Relaxed structures from a DFT study of the hcp Ru(0001) / C40 TaSi2(0001) junction

They can include metastable forms and reference structures, such as a clean host or a free molecule. Learned potentials proposed many of the starting structures, and made any amorphous part.

The stack (15 Ru, 10 Si and 5 Ta atoms), relaxed in r2SCAN under constraints:
30
Lattice="4.7302 0 0 -2.3651 4.0965 0 0 0 33" pbc="T T F"
Ru 3.153 0 6.5
Ru 0.788 1.365 6.5
Ru -1.577 2.731 6.5
Ru 0 0 8.62
Ru 2.365 1.365 8.62
Ru 0 2.731 8.62
Ru 0.788 1.364 10.734
Ru 3.15 2.73 10.733
Ru 0.786 4.095 10.735
Ru 4.728 0.001 12.842
Ru 2.363 1.364 12.843
Ru -0.007 2.721 12.855
Ru 0.778 4.092 14.948
Ru 0.77 1.388 14.98
Ru -1.557 2.733 14.988
Si 0.056 0.067 16.949
Si 2.435 1.425 16.947
Ta 0.078 2.817 17.215
Ta 3.638 0.798 19.25
Si 1.287 2.077 19.319
Si -1.106 3.599 19.316
Si 2.416 0.129 21.495
Si 0.125 1.447 21.494
Ta 2.451 2.837 21.51
Si 0.144 0.135 23.704
Si 2.399 1.437 23.704
Ta 0.089 2.834 23.704
Ta 3.637 0.786 25.898
Si 1.271 2.087 25.898
Si -1.094 3.581 25.898

The stack (15 Ru, 10 Si and 5 Ta atoms), relaxed in r2SCAN under constraints:
30
Lattice="4.7302 0 0 -2.3651 4.0965 0 0 0 33" pbc="T T F"
Ru 3.153 0 6.5
Ru 0.788 1.365 6.5
Ru -1.577 2.731 6.5
Ru 0 0 8.62
Ru 2.365 1.365 8.62
Ru 0 2.731 8.62
Ru 0.79 1.366 10.72
Ru 0.791 4.095 10.72
Ru -1.575 2.734 10.752
Ru 0.006 0.003 12.842
Ru 2.372 1.369 12.845
Ru -0.001 2.735 12.83
Ru 0.76 1.344 14.905
Ru 0.766 4.068 14.906
Ru 3.133 2.722 15.221
Si -0.311 2.063 17.077
Si 1.882 3.423 17.086
Ta 1.964 0.691 17.205
Ta -0.391 0.689 19.349
Si 1.914 2.12 19.342
Si -0.333 3.355 19.344
Si 3.098 0.062 21.55
Ta -1.578 2.741 21.546
Si 0.843 1.322 21.55
Si 0.844 0.041 23.738
Si 3.098 1.343 23.738
Ta 0.788 2.74 23.738
Ta -0.394 0.692 25.932
Si 1.971 1.994 25.932
Si -0.394 3.487 25.932

The stack (15 Ru, 10 Si and 5 Ta atoms), relaxed in r2SCAN under constraints:
30
Lattice="4.7302 0 0 -2.3651 4.0965 0 0 0 33" pbc="T T F"
Ru 3.153 0 6.5
Ru 0.788 1.365 6.5
Ru -1.577 2.731 6.5
Ru 0 0 8.62
Ru 2.365 1.365 8.62
Ru 0 2.731 8.62
Ru 0.788 1.366 10.721
Ru 3.155 2.728 10.721
Ru 3.151 0 10.752
Ru 2.357 1.361 12.843
Ru -0.006 2.734 12.831
Ru 2.356 4.092 12.846
Ru 0.819 1.384 14.905
Ru -1.543 2.733 14.907
Ru 3.171 0.016 15.22
Si 3.199 1.447 17.09
Si 0.748 2.666 17.078
Ta 0.791 0.01 17.197
Ta 1.969 2.045 19.345
Si -0.409 0.752 19.352
Si -0.384 3.344 19.354
Ta 3.149 0.007 21.566
Si 0.738 1.398 21.556
Si -1.535 2.709 21.556
Ta 0.781 0.006 23.761
Si 3.202 1.404 23.761
Si 0.726 2.705 23.761
Si -0.401 0.753 25.955
Ta 1.964 2.054 25.955
Si -0.401 3.356 25.955

One of the parted halves (15 Ru atoms), relaxed in r2SCAN with the first 6 atoms held:
15
Lattice="4.7302 0 0 -2.3651 4.0965 0 0 0 33" pbc="T T F"
Ru 3.153 0 6.5
Ru 0.788 1.365 6.5
Ru -1.577 2.731 6.5
Ru 0 0 8.62
Ru 2.365 1.365 8.62
Ru 0 2.731 8.62
Ru 3.157 0 10.739
Ru 0.792 1.366 10.739
Ru -1.573 2.731 10.739
Ru 0.001 0.001 12.875
Ru 2.367 1.366 12.876
Ru 0.002 2.732 12.875
Ru 3.156 0.001 14.913
Ru 0.791 1.366 14.912
Ru -1.574 2.732 14.912

One of the parted halves (10 Si and 5 Ta atoms), relaxed in r2SCAN with the first 6 atoms held:
15
Lattice="4.7302 0 0 -2.3651 4.0965 0 0 0 33" pbc="T T F"
Ta 0.781 0.006 23.761
Si 3.202 1.404 23.761
Si 0.726 2.705 23.761
Si -0.401 0.753 25.955
Ta 1.964 2.054 25.955
Si -0.401 3.356 25.955
Si 3.108 1.346 17.079
Si 0.814 2.765 17.079
Ta 0.778 0.008 17.251
Si -0.403 0.768 19.345
Si -0.404 3.346 19.345
Ta 1.962 2.057 19.371
Ta 3.146 0.007 21.561
Si 0.731 1.396 21.559
Si -1.535 2.714 21.559
